Relaxed structures from a DFT study of Sn on P's site in free-standing monolayer phosphorene

They can include metastable forms and reference structures, such as a clean host or a free molecule. Learned potentials proposed many of the starting structures, and made any amorphous part.

A slab (P143Sn, net moment 1 μB), relaxed in HSE06:
144
Lattice="19.7035 0 0 0 27.4992 0 0 0 18" pbc="T T F"
P 8.211 2.76 7.804
P 11.494 2.76 7.805
P 9.852 4.231 7.839
P 1.692 25.58 7.759
P 4.922 25.618 7.832
P 8.214 25.57 7.791
P 11.49 25.57 7.792
P 14.781 25.618 7.834
P 18.01 25.58 7.76
P 0 26.973 7.774
P 9.852 27.044 7.76
P 6.589 27.059 7.782
P 13.115 27.059 7.784
P 4.932 2.74 7.872
P 14.772 2.74 7.875
P 6.561 4.222 7.873
P 13.144 4.222 7.875
P 8.209 7.326 7.922
P 11.496 7.326 7.923
P 9.852 8.794 7.949
P 4.922 20.992 7.947
P 8.207 20.986 7.93
P 11.498 20.986 7.93
P 14.782 20.992 7.949
P 0 22.48 7.929
P 3.29 22.471 7.922
P 6.566 22.458 7.89
P 9.852 22.451 7.882
P 13.138 22.458 7.892
P 16.414 22.471 7.924
P 3.294 27.105 7.856
P 16.409 27.105 7.858
P 3.262 4.182 7.964
P 16.442 4.182 7.967
P 1.638 7.279 7.999
P 4.926 7.31 7.951
P 14.778 7.309 7.953
P 18.066 7.279 8
P 0 8.751 7.996
P 3.27 8.76 7.983
P 6.562 8.789 7.954
P 13.143 8.789 7.956
P 16.434 8.76 7.984
P 1.641 11.877 8.009
P 4.923 11.881 8
P 8.209 11.886 7.994
P 11.495 11.886 7.994
P 14.781 11.881 8.001
P 18.063 11.876 8.009
P 0 13.345 8.02
P 3.28 13.347 8.015
P 16.424 13.347 8.017
P 6.564 13.351 8.009
P 9.852 13.355 8.006
P 13.14 13.351 8.01
P 1.64 16.447 8.018
P 4.922 16.444 8.015
P 8.208 16.44 8.01
P 11.496 16.44 8.011
P 14.782 16.444 8.016
P 18.063 16.447 8.019
P 0 17.915 8.016
P 3.282 17.914 8.01
P 6.566 17.909 8.001
P 9.852 17.907 7.996
P 13.138 17.909 8.002
P 16.422 17.914 8.012
P 1.641 21.015 7.959
P 18.063 21.015 7.96
P 1.657 2.669 8.129
P 18.046 2.668 8.13
P 0 4.111 8.083
P 9.852 0.399 9.828
P 1.661 24.83 9.85
P 6.639 0.387 9.851
P 13.064 0.387 9.853
P 5.019 1.842 9.916
P 14.684 1.841 9.919
P 8.24 1.872 9.853
P 11.463 1.872 9.855
P 9.852 4.994 9.94
P 6.575 23.339 9.941
P 9.852 23.331 9.933
P 13.128 23.339 9.943
P 4.947 24.819 9.922
P 8.217 24.803 9.891
P 11.486 24.803 9.892
P 14.757 24.819 9.924
P 18.043 24.83 9.851
P 3.394 0.393 9.968
P 16.309 0.393 9.971
P 3.313 5.003 10.038
P 6.582 4.996 9.97
P 13.122 4.996 9.972
P 16.391 5.004 10.041
P 4.949 6.474 10.019
P 8.218 6.466 9.983
P 11.486 6.466 9.984
P 14.755 6.475 10.021
P 6.57 9.575 10.045
P 9.852 9.576 10.041
P 13.134 9.575 10.046
P 4.931 20.226 10.044
P 8.21 20.226 10.031
P 11.493 20.226 10.032
P 14.773 20.226 10.046
P 0 23.391 9.976
P 3.299 23.355 9.979
P 16.404 23.355 9.981
P 0 5.001 10.119
P 1.658 6.462 10.077
P 18.046 6.462 10.079
P 0 9.571 10.074
P 3.286 9.572 10.065
P 16.418 9.572 10.066
P 1.643 11.039 10.08
P 4.927 11.042 10.069
P 8.21 11.046 10.062
P 11.493 11.046 10.063
P 14.777 11.042 10.07
P 18.061 11.039 10.08
P 0 14.16 10.099
P 3.284 14.16 10.096
P 6.567 14.16 10.091
P 9.852 14.16 10.09
P 13.136 14.16 10.092
P 16.42 14.16 10.098
P 1.642 15.63 10.098
P 4.925 15.63 10.095
P 8.21 15.63 10.091
P 11.494 15.63 10.092
P 14.779 15.63 10.096
P 18.062 15.63 10.098
P 0 18.762 10.083
P 3.284 18.761 10.077
P 6.571 18.754 10.068
P 9.852 18.756 10.061
P 13.133 18.754 10.07
P 16.42 18.761 10.078
P 1.642 20.231 10.051
P 18.062 20.231 10.052
Sn 0 0.196 10.241
P 1.859 1.923 10.222
P 17.845 1.923 10.224

A slab (P143Sn, net moment 1 μB), relaxed in HSE06:
144
Lattice="19.7035 0 0 0 27.4992 0 0 0 18" pbc="T T F"
P 1.692 25.593 7.743
P 18.012 25.593 7.743
P 8.21 2.762 7.849
P 11.493 2.762 7.849
P 6.566 22.464 7.832
P 9.852 22.457 7.825
P 13.137 22.464 7.832
P 4.922 25.631 7.819
P 8.214 25.583 7.777
P 11.49 25.583 7.777
P 14.781 25.631 7.819
P 0 26.985 7.776
P 6.589 27.071 7.79
P 9.852 27.057 7.768
P 13.115 27.071 7.79
P 4.932 2.741 7.916
P 14.771 2.741 7.916
P 6.561 4.222 7.925
P 9.852 4.232 7.892
P 13.143 4.222 7.925
P 1.641 16.434 7.949
P 4.923 16.431 7.949
P 8.209 16.427 7.946
P 11.495 16.427 7.946
P 14.781 16.431 7.949
P 18.063 16.434 7.949
P 0 17.903 7.936
P 3.283 17.902 7.932
P 6.567 17.897 7.926
P 9.852 17.895 7.922
P 13.137 17.897 7.926
P 16.421 17.902 7.932
P 1.642 21.019 7.884
P 4.923 20.997 7.874
P 8.207 20.991 7.859
P 11.497 20.991 7.858
P 14.781 20.997 7.874
P 18.062 21.019 7.883
P 0 22.485 7.866
P 3.291 22.477 7.862
P 16.413 22.477 7.862
P 3.293 27.116 7.864
P 16.411 27.116 7.864
P 3.262 4.181 8.013
P 16.441 4.181 8.013
P 1.638 7.267 8.042
P 4.926 7.297 7.997
P 8.209 7.313 7.97
P 11.495 7.313 7.97
P 14.777 7.297 7.997
P 18.066 7.267 8.042
P 0 8.737 8.026
P 3.27 8.747 8.016
P 16.433 8.747 8.016
P 6.562 8.776 7.99
P 9.852 8.781 7.985
P 13.142 8.776 7.99
P 1.641 11.857 8
P 4.924 11.861 7.994
P 8.209 11.866 7.99
P 11.494 11.866 7.99
P 14.78 11.861 7.994
P 18.063 11.857 8
P 0 13.325 7.988
P 3.281 13.328 7.987
P 6.565 13.331 7.983
P 9.852 13.334 7.981
P 13.139 13.331 7.983
P 16.423 13.328 7.987
P 0 4.11 8.13
P 1.658 2.668 8.17
P 18.046 2.668 8.17
P 9.852 0.383 9.847
P 1.66 24.81 9.823
P 18.044 24.81 9.823
P 6.639 0.371 9.871
P 13.065 0.371 9.871
P 8.24 1.856 9.891
P 11.464 1.856 9.891
P 3.299 23.335 9.929
P 6.575 23.32 9.894
P 9.852 23.312 9.886
P 13.129 23.32 9.894
P 16.405 23.335 9.929
P 0 23.369 9.925
P 4.946 24.799 9.895
P 8.217 24.784 9.865
P 11.487 24.784 9.865
P 14.758 24.799 9.895
P 3.393 0.376 9.987
P 16.311 0.376 9.987
P 5.018 1.825 9.952
P 14.685 1.825 9.952
P 6.581 4.992 10.023
P 9.852 4.99 9.994
P 13.123 4.992 10.023
P 8.218 6.463 10.036
P 11.486 6.463 10.036
P 1.642 15.638 10.037
P 4.925 15.638 10.037
P 8.209 15.638 10.036
P 11.494 15.638 10.036
P 14.779 15.638 10.037
P 18.062 15.638 10.037
P 6.571 18.748 9.991
P 9.852 18.75 9.984
P 13.133 18.748 9.991
P 0 18.755 10
P 3.284 18.754 9.997
P 16.42 18.754 9.997
P 1.642 20.223 9.971
P 4.93 20.219 9.967
P 8.21 20.219 9.956
P 11.493 20.219 9.956
P 14.774 20.219 9.967
P 18.062 20.223 9.971
P 3.312 5 10.089
P 16.391 5 10.089
P 1.657 6.459 10.124
P 4.949 6.472 10.07
P 14.755 6.472 10.069
P 18.047 6.459 10.124
P 0 9.58 10.095
P 3.285 9.581 10.089
P 6.569 9.584 10.072
P 9.852 9.585 10.069
P 13.134 9.584 10.072
P 16.419 9.581 10.089
P 1.642 11.049 10.083
P 18.061 11.049 10.083
P 4.926 11.052 10.075
P 8.21 11.055 10.07
P 11.494 11.055 10.07
P 14.778 11.052 10.075
P 0 14.169 10.057
P 3.283 14.169 10.056
P 6.567 14.169 10.054
P 9.852 14.169 10.053
P 13.137 14.169 10.054
P 16.421 14.169 10.056
P 0 4.998 10.168
Sn 0 0.179 10.252
P 1.859 1.906 10.257
P 17.845 1.906 10.256

A slab (P143Sn, charge -1), relaxed in HSE06:
144
Lattice="19.7035 0 0 0 27.4992 0 0 0 18" pbc="T T F"
P 9.852 4.191 7.55
P 4.927 7.287 7.544
P 8.208 7.305 7.518
P 11.495 7.305 7.518
P 14.776 7.287 7.545
P 3.268 8.736 7.545
P 16.435 8.736 7.545
P 6.561 8.769 7.514
P 9.852 8.773 7.507
P 13.143 8.769 7.514
P 1.64 11.864 7.515
P 4.921 11.871 7.503
P 8.208 11.877 7.494
P 11.496 11.877 7.494
P 14.783 11.871 7.503
P 18.064 11.864 7.515
P 0 13.335 7.517
P 3.278 13.338 7.512
P 6.562 13.343 7.502
P 9.852 13.346 7.497
P 13.142 13.343 7.502
P 16.426 13.338 7.512
P 1.639 16.457 7.539
P 4.921 16.455 7.533
P 8.208 16.45 7.525
P 11.496 16.45 7.525
P 14.783 16.455 7.533
P 18.064 16.457 7.539
P 6.566 17.92 7.546
P 9.852 17.918 7.54
P 13.137 17.92 7.546
P 4.927 2.712 7.634
P 8.208 2.725 7.566
P 11.495 2.725 7.566
P 14.777 2.712 7.635
P 6.559 4.186 7.582
P 13.145 4.186 7.583
P 1.637 7.253 7.591
P 18.067 7.253 7.591
P 0 8.727 7.561
P 0 17.929 7.558
P 3.281 17.926 7.554
P 16.423 17.926 7.554
P 1.64 21.04 7.611
P 4.924 21.02 7.592
P 8.207 21.02 7.583
P 11.497 21.02 7.583
P 14.78 21.02 7.593
P 18.063 21.04 7.611
P 0 22.511 7.629
P 3.291 22.499 7.632
P 6.565 22.489 7.601
P 9.852 22.484 7.593
P 13.139 22.489 7.601
P 16.413 22.499 7.632
P 8.204 25.581 7.602
P 11.5 25.581 7.602
P 9.852 27.046 7.578
P 6.568 27.056 7.619
P 13.136 27.056 7.619
P 3.264 4.165 7.657
P 16.439 4.164 7.657
P 1.639 25.632 7.687
P 4.893 25.628 7.682
P 14.811 25.628 7.682
P 18.064 25.632 7.687
P 0 4.095 7.767
P 3.27 27.112 7.751
P 16.434 27.112 7.751
P 1.659 2.654 7.864
P 18.045 2.654 7.864
P 0 27.059 7.942
P 9.852 0.416 9.636
P 8.238 1.889 9.637
P 11.465 1.889 9.637
P 6.581 5.041 9.645
P 9.852 5.038 9.617
P 13.123 5.041 9.646
P 4.944 6.514 9.636
P 8.217 6.508 9.604
P 11.487 6.508 9.604
P 14.76 6.514 9.636
P 0 9.588 9.621
P 3.286 9.589 9.609
P 6.571 9.598 9.587
P 9.852 9.6 9.58
P 13.132 9.598 9.587
P 16.417 9.589 9.609
P 1.643 11.055 9.597
P 4.926 11.06 9.583
P 8.211 11.068 9.574
P 11.493 11.068 9.574
P 14.778 11.06 9.583
P 18.061 11.055 9.597
P 0 14.148 9.598
P 3.283 14.148 9.594
P 6.567 14.148 9.585
P 9.852 14.147 9.581
P 13.137 14.148 9.585
P 16.42 14.148 9.594
P 1.642 15.616 9.608
P 4.925 15.616 9.602
P 8.21 15.615 9.595
P 11.494 15.615 9.595
P 14.779 15.616 9.602
P 18.062 15.616 9.608
P 0 18.717 9.649
P 3.284 18.716 9.644
P 6.571 18.708 9.635
P 9.852 18.71 9.628
P 13.133 18.708 9.635
P 16.42 18.716 9.644
P 6.625 0.416 9.673
P 13.078 0.416 9.673
P 5.013 1.886 9.708
P 14.691 1.886 9.709
P 3.313 5.037 9.707
P 16.39 5.037 9.708
P 1.656 6.495 9.694
P 18.047 6.495 9.694
P 1.642 20.186 9.675
P 4.932 20.179 9.66
P 8.211 20.178 9.651
P 11.493 20.178 9.651
P 14.772 20.179 9.66
P 18.062 20.186 9.675
P 0 23.304 9.716
P 3.307 23.266 9.727
P 6.579 23.291 9.686
P 9.852 23.292 9.673
P 13.125 23.291 9.686
P 16.397 23.266 9.728
P 1.671 24.745 9.725
P 18.033 24.745 9.725
P 4.936 24.754 9.739
P 8.215 24.762 9.68
P 11.489 24.762 9.68
P 14.768 24.754 9.739
P 3.359 0.471 9.829
P 16.345 0.471 9.829
P 0 5.035 9.782
P 1.815 2.003 9.972
P 17.888 2.003 9.972
Sn 0 0.223 10.506

A slab (P143Sn, charge +1), relaxed in r2SCAN+rVV10:
144
Lattice="19.7268 0 0 0 27.5215 0 0 0 18" pbc="T T F"
P 8.22 7.309 7.547
P 11.507 7.309 7.547
P 6.572 8.775 7.546
P 9.864 8.78 7.542
P 13.155 8.774 7.546
P 8.22 11.886 7.545
P 11.508 11.886 7.545
P 4.946 2.706 7.65
P 8.222 2.716 7.592
P 11.504 2.716 7.592
P 6.576 4.183 7.596
P 9.863 4.188 7.572
P 13.151 4.183 7.596
P 1.642 7.263 7.614
P 4.937 7.293 7.571
P 14.79 7.293 7.571
P 18.085 7.263 7.615
P 0 8.727 7.582
P 3.276 8.74 7.57
P 16.451 8.739 7.571
P 1.643 11.878 7.56
P 4.93 11.881 7.55
P 14.797 11.881 7.551
P 18.083 11.878 7.56
P 0 13.342 7.563
P 3.285 13.346 7.56
P 16.442 13.346 7.56
P 6.572 13.353 7.554
P 9.864 13.358 7.552
P 13.155 13.353 7.555
P 1.643 16.476 7.585
P 4.93 16.471 7.583
P 8.219 16.465 7.581
P 11.508 16.465 7.582
P 14.797 16.471 7.584
P 18.084 16.476 7.586
P 0 17.94 7.611
P 3.288 17.939 7.607
P 6.577 17.937 7.603
P 9.864 17.935 7.6
P 13.15 17.937 7.603
P 16.439 17.939 7.608
P 8.219 21.041 7.649
P 11.509 21.042 7.65
P 9.863 27.058 7.633
P 14.781 2.705 7.65
P 3.276 4.151 7.659
P 16.451 4.151 7.659
P 4.934 21.047 7.653
P 14.793 21.047 7.655
P 1.642 21.076 7.664
P 18.085 21.076 7.664
P 0 22.538 7.716
P 3.299 22.523 7.703
P 6.578 22.514 7.674
P 9.864 22.508 7.666
P 13.149 22.514 7.675
P 16.428 22.523 7.704
P 4.915 25.631 7.742
P 8.217 25.59 7.667
P 11.51 25.59 7.668
P 14.812 25.631 7.743
P 6.582 27.068 7.671
P 13.145 27.068 7.671
P 0 4.075 7.756
P 1.654 25.64 7.76
P 18.073 25.641 7.76
P 3.288 27.11 7.793
P 16.439 27.111 7.795
P 1.665 2.65 7.868
P 18.062 2.65 7.869
P 0 27.052 7.902
P 8.228 6.506 9.646
P 11.499 6.505 9.647
P 6.58 9.595 9.637
P 9.863 9.597 9.635
P 13.147 9.595 9.638
P 4.932 11.057 9.642
P 8.22 11.066 9.636
P 11.507 11.066 9.637
P 14.795 11.057 9.643
P 6.637 0.425 9.734
P 9.863 0.421 9.7
P 13.09 0.425 9.734
P 5.028 1.898 9.745
P 8.251 1.898 9.687
P 11.475 1.898 9.687
P 14.699 1.898 9.746
P 3.319 5.033 9.724
P 6.591 5.035 9.677
P 9.863 5.034 9.656
P 13.135 5.035 9.677
P 16.408 5.032 9.725
P 1.656 6.478 9.725
P 4.951 6.506 9.673
P 14.775 6.505 9.673
P 18.071 6.478 9.725
P 0 9.589 9.659
P 3.291 9.589 9.652
P 16.436 9.589 9.653
P 18.082 11.05 9.652
P 1.645 11.05 9.652
P 0 14.162 9.658
P 3.288 14.16 9.656
P 6.575 14.158 9.653
P 9.864 14.156 9.652
P 13.152 14.158 9.654
P 16.439 14.16 9.657
P 1.644 15.624 9.666
P 4.932 15.626 9.666
P 8.22 15.625 9.665
P 11.507 15.626 9.666
P 14.795 15.626 9.667
P 18.083 15.624 9.667
P 0 18.737 9.716
P 3.288 18.733 9.712
P 6.579 18.722 9.708
P 9.863 18.722 9.705
P 13.148 18.722 9.709
P 16.439 18.733 9.713
P 1.646 20.197 9.737
P 4.938 20.193 9.732
P 8.221 20.193 9.73
P 11.505 20.192 9.731
P 14.79 20.193 9.733
P 18.082 20.197 9.737
P 0 5.024 9.787
P 0 23.323 9.826
P 3.315 23.293 9.813
P 6.591 23.308 9.777
P 9.863 23.312 9.764
P 13.135 23.309 9.778
P 16.412 23.294 9.814
P 1.672 24.756 9.826
P 4.95 24.777 9.823
P 8.226 24.785 9.766
P 11.5 24.786 9.767
P 14.777 24.777 9.824
P 18.055 24.757 9.827
P 3.379 0.483 9.879
P 16.349 0.484 9.88
P 1.816 1.986 9.987
P 17.913 1.986 9.987
Sn 0.001 0.233 10.458

A slab (P143Sn, charge +1), relaxed in rev-vdW-DF2:
144
Lattice="19.8523 0 0 0 27.2467 0 0 0 18" pbc="T T F"
P 3.447 26.578 7.073
P 1.689 25.196 7.182
P 0.287 26.923 7.229
P 5.121 25.124 7.276
P 6.667 26.743 7.307
P 4.88 2.706 7.377
P 1.542 2.751 7.357
P 8.354 25.293 7.438
P 8.211 2.693 7.451
P 6.552 4.193 7.525
P 11.644 25.354 7.527
P 9.964 26.828 7.454
P 11.53 2.685 7.556
P 3.207 4.168 7.611
P 9.876 4.185 7.567
P 13.196 4.172 7.64
P 4.987 20.769 7.647
P 6.677 22.23 7.571
P 0 22.314 7.648
P 3.338 22.274 7.599
P 9.977 22.274 7.605
P 14.985 25.472 7.599
P 18.323 25.659 7.602
P 13.256 26.901 7.56
P 14.82 2.645 7.683
P 16.517 4.092 7.72
P 19.739 4.165 7.72
P 4.906 7.198 7.728
P 8.225 7.205 7.702
P 11.542 7.208 7.715
P 6.564 8.69 7.749
P 9.883 8.698 7.745
P 8.34 20.748 7.653
P 1.653 20.821 7.667
P 11.659 20.815 7.689
P 18.2 20.84 7.717
P 14.966 20.892 7.745
P 13.289 22.346 7.672
P 16.613 22.394 7.706
P 16.581 27.061 7.716
P 1.612 7.196 7.778
P 14.86 7.196 7.752
P 18.167 7.178 7.8
P 3.26 8.692 7.772
P 13.206 8.695 7.765
P 16.524 8.678 7.808
P 19.81 8.68 7.805
P 1.638 11.741 7.819
P 4.948 11.747 7.804
P 8.257 11.745 7.797
P 11.568 11.737 7.807
P 14.88 11.731 7.822
P 18.184 11.734 7.829
P 3.292 13.235 7.815
P 6.605 13.24 7.805
P 9.918 13.234 7.807
P 13.228 13.226 7.82
P 16.533 13.226 7.83
P 19.836 13.23 7.828
P 1.656 16.284 7.791
P 4.972 16.284 7.782
P 8.293 16.286 7.784
P 11.611 16.288 7.798
P 14.907 16.283 7.81
P 18.203 16.286 7.807
P 0.004 17.776 7.791
P 3.314 17.773 7.772
P 6.632 17.775 7.764
P 9.955 17.776 7.773
P 13.265 17.785 7.786
P 16.555 17.781 7.804
P 18.176 2.585 7.867
P 1.322 1.043 8.902
P 3.308 0.088 9.184
P 6.528 0.295 9.43
P 4.814 1.737 9.405
P 1.711 24.697 9.403
P 8.152 1.819 9.535
P 5.045 24.619 9.482
P 9.834 0.356 9.576
P 8.303 24.611 9.603
P 13.118 0.374 9.7
P 11.463 1.863 9.665
P 6.56 4.825 9.703
P 9.863 4.857 9.73
P 6.664 23.104 9.652
P 9.964 23.131 9.699
P 0.077 23.239 9.726
P 3.349 23.199 9.666
P 11.598 24.65 9.679
P 14.922 24.728 9.73
P 18.338 24.797 9.676
P 14.732 1.889 9.808
P 3.254 4.831 9.778
P 13.168 4.881 9.788
P 16.48 4.863 9.847
P 4.916 6.32 9.818
P 8.202 6.336 9.792
P 11.507 6.366 9.814
P 1.675 20.105 9.818
P 4.987 20.097 9.807
P 8.307 20.09 9.815
P 11.616 20.106 9.84
P 13.287 23.193 9.767
P 16.639 23.306 9.803
P 16.431 0.456 9.89
P 19.844 4.855 9.862
P 18.159 6.337 9.909
P 1.636 6.36 9.883
P 14.833 6.367 9.854
P 3.288 9.449 9.907
P 6.587 9.437 9.888
P 9.892 9.433 9.887
P 13.204 9.434 9.905
P 16.517 9.441 9.938
P 19.83 9.448 9.934
P 1.635 10.942 9.937
P 4.943 10.942 9.919
P 8.243 10.932 9.91
P 11.549 10.928 9.921
P 14.859 10.932 9.941
P 18.173 10.94 9.949
P 0.001 14.024 9.947
P 3.31 14.029 9.934
P 6.619 14.03 9.926
P 9.926 14.026 9.929
P 13.234 14.014 9.943
P 1.655 15.521 9.923
P 4.965 15.525 9.915
P 8.276 15.525 9.916
P 11.587 15.517 9.927
P 14.888 15.512 9.939
P 18.197 15.515 9.936
P 0.023 18.612 9.895
P 3.326 18.609 9.874
P 6.642 18.6 9.869
P 9.966 18.599 9.881
P 13.275 18.62 9.894
P 16.567 18.609 9.914
P 14.929 20.119 9.879
P 18.222 20.102 9.858
P 18.049 1.936 10.031
P 16.543 14.018 9.951
Sn 19.724 0.145 10.927

A slab (P143Sn, net moment 1 μB), relaxed in r2SCAN+rVV10:
144
Lattice="19.7268 0 0 0 27.5215 0 0 0 18" pbc="T T F"
P 8.219 16.455 7.549
P 11.509 16.455 7.549
P 8.219 7.305 7.643
P 11.508 7.305 7.644
P 6.571 8.771 7.632
P 9.864 8.775 7.626
P 13.156 8.771 7.633
P 1.643 11.863 7.605
P 4.928 11.866 7.592
P 8.219 11.872 7.583
P 11.509 11.872 7.584
P 14.799 11.866 7.593
P 18.084 11.863 7.606
P 0 13.33 7.587
P 3.283 13.334 7.58
P 6.571 13.339 7.57
P 9.864 13.343 7.566
P 13.156 13.339 7.571
P 16.444 13.334 7.581
P 1.642 16.464 7.561
P 4.929 16.46 7.555
P 14.798 16.46 7.557
P 18.085 16.464 7.562
P 0 17.932 7.571
P 3.286 17.932 7.565
P 6.575 17.928 7.555
P 9.864 17.926 7.55
P 13.152 17.928 7.556
P 16.441 17.932 7.566
P 4.933 21.046 7.591
P 8.218 21.045 7.583
P 11.51 21.044 7.584
P 14.794 21.045 7.593
P 1.642 21.073 7.605
P 18.085 21.073 7.606
P 3.298 22.525 7.638
P 6.575 22.518 7.609
P 9.864 22.512 7.601
P 13.152 22.518 7.611
P 16.429 22.525 7.64
P 8.217 25.615 7.639
P 11.511 25.615 7.64
P 9.864 27.084 7.634
P 4.941 2.723 7.723
P 8.221 2.735 7.66
P 11.507 2.736 7.66
P 14.786 2.723 7.724
P 6.573 4.2 7.687
P 9.864 4.206 7.658
P 13.155 4.201 7.688
P 1.64 7.26 7.717
P 4.935 7.289 7.669
P 14.792 7.289 7.67
P 18.086 7.26 7.717
P 0 8.727 7.675
P 3.275 8.737 7.661
P 16.452 8.738 7.662
P 0 22.54 7.65
P 1.656 25.658 7.719
P 4.912 25.656 7.712
P 14.816 25.656 7.715
P 18.069 25.659 7.722
P 6.581 27.094 7.671
P 13.146 27.094 7.672
P 3.273 4.172 7.755
P 16.454 4.171 7.758
P 3.285 27.139 7.794
P 16.441 27.14 7.795
P 0 4.096 7.861
P 0 27.07 7.893
P 1.663 2.666 7.951
P 18.064 2.664 7.952
P 4.932 15.645 9.648
P 8.22 15.644 9.643
P 11.507 15.644 9.643
P 14.795 15.645 9.649
P 9.863 18.731 9.647
P 9.864 0.404 9.719
P 8.25 1.879 9.737
P 11.478 1.879 9.737
P 9.864 5.033 9.747
P 8.228 6.507 9.742
P 11.5 6.507 9.743
P 0 9.608 9.742
P 3.291 9.608 9.732
P 6.58 9.613 9.712
P 9.863 9.616 9.707
P 13.147 9.613 9.713
P 16.436 9.608 9.733
P 1.645 11.072 9.709
P 4.933 11.078 9.695
P 8.221 11.086 9.687
P 11.506 11.086 9.687
P 14.794 11.078 9.697
P 18.082 11.072 9.71
P 0 14.179 9.667
P 3.289 14.177 9.662
P 6.576 14.176 9.654
P 9.863 14.175 9.651
P 13.151 14.176 9.655
P 16.439 14.178 9.663
P 1.645 15.643 9.653
P 18.083 15.643 9.654
P 0 18.744 9.668
P 3.289 18.74 9.661
P 6.579 18.73 9.653
P 13.148 18.73 9.654
P 16.438 18.74 9.662
P 1.646 20.206 9.68
P 4.938 20.201 9.671
P 8.221 20.201 9.664
P 11.506 20.201 9.665
P 14.789 20.201 9.673
P 18.081 20.206 9.681
P 6.589 23.302 9.715
P 9.863 23.303 9.703
P 13.138 23.301 9.716
P 8.226 24.775 9.722
P 11.501 24.775 9.723
P 6.636 0.403 9.752
P 13.092 0.403 9.753
P 5.025 1.875 9.8
P 14.703 1.875 9.802
P 3.319 5.036 9.826
P 6.59 5.035 9.773
P 13.137 5.035 9.774
P 16.408 5.036 9.827
P 1.657 6.488 9.828
P 4.952 6.511 9.772
P 14.774 6.512 9.773
P 18.07 6.488 9.829
P 0 23.317 9.762
P 3.314 23.286 9.751
P 16.413 23.285 9.753
P 1.671 24.753 9.77
P 4.948 24.77 9.777
P 14.779 24.769 9.779
P 18.056 24.752 9.773
P 3.374 0.454 9.899
P 16.352 0.453 9.902
P 0 5.029 9.896
P 1.822 1.971 10.057
P 17.904 1.969 10.059
Sn 0 0.204 10.451

A slab (P143Sn, net moment 1 μB), relaxed in rev-vdW-DF2:
144
Lattice="19.8523 0 0 0 27.2467 0 0 0 18" pbc="T T F"
P 8.275 2.679 7.539
P 11.578 2.679 7.539
P 9.926 4.174 7.524
P 4.967 7.208 7.53
P 8.272 7.228 7.506
P 11.581 7.228 7.506
P 14.885 7.208 7.53
P 3.293 8.676 7.542
P 6.612 8.717 7.512
P 9.926 8.723 7.507
P 13.24 8.717 7.512
P 16.559 8.676 7.542
P 1.652 11.737 7.531
P 4.958 11.742 7.518
P 8.271 11.75 7.509
P 11.582 11.75 7.509
P 14.894 11.742 7.518
P 18.2 11.737 7.531
P 0 13.227 7.531
P 3.303 13.232 7.526
P 6.611 13.238 7.516
P 9.926 13.244 7.512
P 13.241 13.238 7.516
P 16.55 13.232 7.525
P 1.652 16.285 7.53
P 4.959 16.281 7.526
P 8.271 16.274 7.522
P 11.582 16.274 7.522
P 14.893 16.281 7.526
P 18.2 16.285 7.529
P 0 17.777 7.54
P 3.307 17.775 7.536
P 6.617 17.77 7.531
P 9.926 17.768 7.527
P 13.235 17.77 7.531
P 16.546 17.775 7.536
P 4.977 2.665 7.596
P 14.876 2.665 7.597
P 3.297 4.137 7.612
P 16.555 4.136 7.612
P 6.617 4.168 7.551
P 13.236 4.168 7.551
P 1.651 7.17 7.581
P 18.202 7.17 7.581
P 0 8.662 7.557
P 1.652 20.845 7.572
P 4.965 20.815 7.562
P 8.27 20.812 7.56
P 11.582 20.812 7.559
P 14.888 20.815 7.562
P 18.2 20.845 7.572
P 0 22.337 7.613
P 3.32 22.319 7.604
P 6.618 22.309 7.578
P 9.926 22.302 7.571
P 13.235 22.309 7.578
P 16.532 22.319 7.604
P 8.268 25.324 7.586
P 11.584 25.324 7.586
P 6.622 26.827 7.599
P 9.926 26.816 7.56
P 13.23 26.827 7.599
P 0 4.06 7.709
P 1.655 25.388 7.673
P 4.939 25.371 7.664
P 14.913 25.371 7.664
P 18.197 25.389 7.674
P 3.305 26.879 7.725
P 16.547 26.88 7.725
P 1.675 2.605 7.818
P 18.178 2.604 7.819
P 0 26.832 7.88
P 9.926 4.97 9.644
P 8.28 6.465 9.636
P 11.573 6.465 9.636
P 6.622 9.484 9.64
P 9.926 9.488 9.636
P 13.231 9.483 9.64
P 4.962 10.969 9.645
P 8.272 10.981 9.636
P 11.58 10.98 9.636
P 14.891 10.969 9.645
P 6.615 14.006 9.646
P 9.926 14.004 9.643
P 13.237 14.006 9.646
P 8.271 15.498 9.647
P 11.581 15.498 9.647
P 14.89 15.5 9.65
P 6.677 0.4 9.702
P 9.926 0.397 9.668
P 13.175 0.4 9.702
P 5.058 1.898 9.723
P 8.303 1.896 9.664
P 11.549 1.896 9.665
P 14.794 1.898 9.724
P 3.343 4.958 9.718
P 6.633 4.97 9.668
P 13.219 4.97 9.668
P 16.51 4.957 9.718
P 1.667 6.429 9.723
P 18.185 6.428 9.723
P 4.982 6.463 9.663
P 14.871 6.463 9.663
P 0 9.472 9.671
P 3.311 9.473 9.661
P 16.541 9.473 9.661
P 1.655 10.961 9.659
P 18.197 10.961 9.659
P 0 14.01 9.656
P 3.308 14.008 9.653
P 16.545 14.008 9.653
P 1.654 15.499 9.653
P 4.962 15.5 9.65
P 18.198 15.499 9.653
P 0 18.541 9.673
P 3.307 18.536 9.669
P 6.619 18.523 9.664
P 9.926 18.523 9.66
P 13.233 18.524 9.664
P 16.545 18.536 9.669
P 1.655 20.028 9.686
P 4.969 20.02 9.68
P 8.273 20.017 9.679
P 11.579 20.017 9.678
P 14.884 20.02 9.68
P 18.197 20.028 9.686
P 3.335 23.036 9.748
P 16.518 23.036 9.749
P 6.631 23.055 9.716
P 9.926 23.057 9.704
P 13.221 23.055 9.715
P 8.278 24.553 9.714
P 11.574 24.553 9.714
P 0 4.945 9.783
P 0 23.072 9.754
P 1.684 24.531 9.764
P 4.978 24.546 9.773
P 14.874 24.546 9.773
P 18.168 24.531 9.764
P 3.394 0.462 9.853
P 16.458 0.462 9.853
P 1.824 1.997 9.965
P 18.028 1.997 9.966
Sn 0 0.213 10.494
